Relaxed point defects in HfZr3O8 (I-42m)

Each is one defect in a periodic cell, named by the atoms that it adds and removes. Nearby atoms may have rearranged, and its site needn't be the most stable one. Unless it was free, the lattice is the bulk crystal's, which may come from another functional.

One interstitial Mg atom (Hf5MgO40Zr15), loosely relaxed in r2SCAN:
61
Lattice="7.6267 2.5422 -5.2219 -2.5422 7.6267 -5.2219 7.6267 2.5422 5.2219" pbc="T T T"
Zr 5.019 7.703 -7.866
Zr 7.664 10.197 -7.848
O 6.355 6.389 -6.848
O 3.735 8.873 -6.761
O 3.802 6.353 -6.305
O 6.286 8.908 -6.295
O 8.883 11.42 -6.255
Hf 7.626 7.627 -5.582
Hf 2.543 7.624 -5.303
Zr 5.15 5.146 -5.179
Zr 10.105 10.111 -5.178
Zr 5.119 10.167 -5.106
O 6.491 6.516 -4.259
O 8.753 8.75 -4.258
O 3.778 3.797 -4.164
O 1.295 6.439 -4.227
O 3.734 8.844 -4.166
O 11.474 11.464 -4.164
O 8.861 3.721 -4.106
O 6.268 3.872 -3.684
O 3.843 6.294 -3.721
O 11.407 8.962 -3.721
O 8.984 11.39 -3.686
O 1.207 3.882 -3.622
O -1.208 6.288 -3.621
O 8.985 6.255 -3.517
O 6.262 9.007 -3.513
Mg 7.624 7.628 -2.811
Zr 5.086 2.546 -2.622
Zr 7.661 4.88 -2.557
Zr 2.606 5.01 -2.645
Zr 4.889 7.65 -2.604
Zr 10.363 7.604 -2.605
Zr 7.595 10.378 -2.558
O 6.405 6.407 -1.703
O 8.847 8.842 -1.703
O 1.27 6.321 -1.627
O 1.202 1.302 -1.456
O 3.89 3.839 -1.538
O 8.965 3.78 -1.455
O 11.457 6.297 -1.495
O 3.793 8.956 -1.494
O 1.337 3.805 -1.077
O 3.825 6.363 -1.083
O 3.765 1.258 -1.02
O 6.402 3.826 -1.021
O 8.891 6.363 -0.98
O 13.995 6.377 -1.032
O 6.361 8.888 -0.979
Hf 5.085 5.09 -0.082
Hf 10.18 5.11 -0.037
Hf 5.079 10.144 -0.038
Zr 2.508 2.549 0.112
Zr 7.628 7.627 0.128
O 6.332 6.274 0.994
O 3.895 3.87 1.056
O 8.935 3.911 1.115
O 3.753 1.363 1.577
O 6.415 3.723 1.577
Zr 5.085 2.545 2.634
Zr 7.589 5.056 2.598

One interstitial Mg atom (Hf12MgO96Zr36, charge +2), relaxed in r2SCAN:
145
Lattice="-7.6267 -7.6267 -5.2219 7.6267 -7.6267 -5.2219 5.0844 -5.0844 10.4438" pbc="T T T"
O 1.234 -14.013 -9.466
Zr -0.089 -12.657 -7.879
O 3.76 -11.45 -6.95
O 1.291 -13.929 -6.938
O -1.361 -11.455 -6.759
O 1.252 -16.489 -6.265
O -1.24 -13.961 -6.257
O 1.17 -11.347 -6.342
Hf 2.534 -12.677 -5.745
Hf 2.514 -17.744 -5.243
Zr 0.079 -15.157 -5.182
Zr 5.017 -10.202 -5.2
Zr -0.048 -10.146 -5.151
O 1.448 -13.811 -4.384
O 3.636 -11.586 -4.385
O 3.8 -16.561 -4.154
O -3.837 -8.866 -4.189
O 1.285 -8.873 -4.151
O 6.338 -8.89 -4.18
O -1.312 -6.376 -4.187
O 3.768 -6.404 -4.179
O -1.328 -11.469 -4.147
O -3.841 -6.331 -3.684
O 6.299 -6.341 -3.655
O 1.268 -16.445 -3.645
O -1.187 -14.005 -3.645
O 6.271 -11.396 -3.647
O 3.835 -8.966 -3.644
O -1.286 -8.915 -3.623
O 1.228 -6.355 -3.637
O 3.938 -14.092 -3.478
O 1.155 -11.338 -3.487
Mg 2.547 -12.719 -3.076
Zr -5.084 -7.665 -2.683
Zr -2.499 -5.098 -2.668
Zr 7.584 -10.151 -2.615
Zr -2.62 -10.138 -2.601
Zr 5.09 -7.659 -2.624
Zr -0.049 -7.602 -2.602
Zr 2.526 -5.118 -2.573
Zr 2.644 -15.444 -2.515
Zr 5.285 -12.788 -2.52
Zr -0.185 -12.628 -2.519
Zr 2.465 -9.996 -2.532
O 1.493 -13.783 -1.788
O 3.598 -11.664 -1.79
O 3.82 -6.432 -1.552
O 1.224 -3.822 -1.551
O 3.875 -16.65 -1.491
O 6.504 -14.017 -1.497
O -1.406 -11.394 -1.498
O -3.885 -8.932 -1.549
O 6.305 -8.926 -1.531
O 1.217 -8.803 -1.497
O -1.225 -6.313 -1.549
O -3.75 -6.409 -1.115
O 1.336 -16.422 -1.005
O -1.137 -13.919 -0.999
O 6.236 -11.489 -1.004
O 3.755 -9.024 -1.009
O -1.307 -8.871 -1.005
O 1.307 -6.296 -0.993
O 3.75 -3.897 -1.006
O -1.331 -3.84 -1.031
O 3.906 -14.067 -0.913
O 1.183 -11.381 -0.931
Hf 5.153 -15.32 0.033
Zr 2.548 -12.717 0.01
Zr 7.682 -12.7 0.027
Hf -0.04 -10.123 0.037
Zr 2.554 -7.597 0.043
Hf -0.014 -5.062 -0.041
Hf 5.09 -5.095 -0.028
Zr 2.501 -2.591 0.01
Hf -0.005 -0.043 -0.008
Hf 5.155 -10.097 0.062
Zr -2.533 -7.612 0.079
O 1.244 -14.033 0.974
O 3.855 -11.407 0.963
O 8.912 -11.355 1.045
O 3.879 -6.342 1.049
O 3.83 -16.513 1.068
O 6.328 -13.98 1.065
O -1.233 -11.435 1.061
O 1.29 -8.947 1.063
O 6.407 -8.869 1.057
O -1.219 -6.32 1.072
O 1.209 -3.85 1.055
O 6.366 -16.532 1.542
O 3.761 -13.938 1.642
O 8.849 -13.888 1.573
O -3.759 -11.488 1.589
O 1.333 -11.508 1.609
O 6.368 -11.404 1.583
O -1.261 -8.887 1.579
O 3.867 -8.896 1.572
O 1.35 -6.419 1.597
O 3.749 -3.771 1.591
O 1.245 -1.304 1.556
Zr 2.515 -15.254 2.601
Zr 7.572 -15.148 2.56
Zr 0.014 -12.741 2.593
Zr 5.073 -12.691 2.598
Zr 10.191 -12.698 2.641
Zr -2.473 -10.237 2.62
Zr 2.567 -10.194 2.585
Zr 7.636 -10.15 2.612
Zr 0.082 -7.68 2.622
Zr 5.113 -7.628 2.615
Zr 2.539 -5.082 2.659
O 1.249 -14.022 3.659
O 6.352 -13.899 3.681
O -1.246 -11.485 3.651
O 3.842 -11.422 3.656
O 8.933 -11.385 3.668
O 1.341 -8.907 3.651
O 6.414 -8.848 3.693
O 3.925 -6.308 3.659
O 1.178 -3.82 3.665
O 3.797 -13.973 4.238
O 8.851 -13.982 4.197
O 1.297 -11.464 4.177
O 11.441 -11.512 4.208
O 6.407 -11.387 4.199
O -1.233 -8.915 4.17
O 3.867 -8.858 4.179
O 1.383 -6.333 4.218
O 3.704 -3.828 4.23
Hf 2.515 -12.716 5.208
Hf 7.594 -12.708 5.204
Zr 0.021 -10.198 5.229
Zr 5.087 -10.176 5.233
Hf 2.583 -7.657 5.209
Zr 10.161 -10.218 5.253
Hf 7.579 -7.685 5.277
Zr 5.047 -5.076 5.255
O 1.295 -8.857 6.198
O 6.37 -8.921 6.293
O 3.783 -6.384 6.277
O 3.839 -8.916 6.77
O 8.897 -8.942 6.81
O 6.337 -6.38 6.793
Zr 5.064 -7.615 7.853
O 3.768 -6.397 8.896
O 6.317 -6.381 9.41
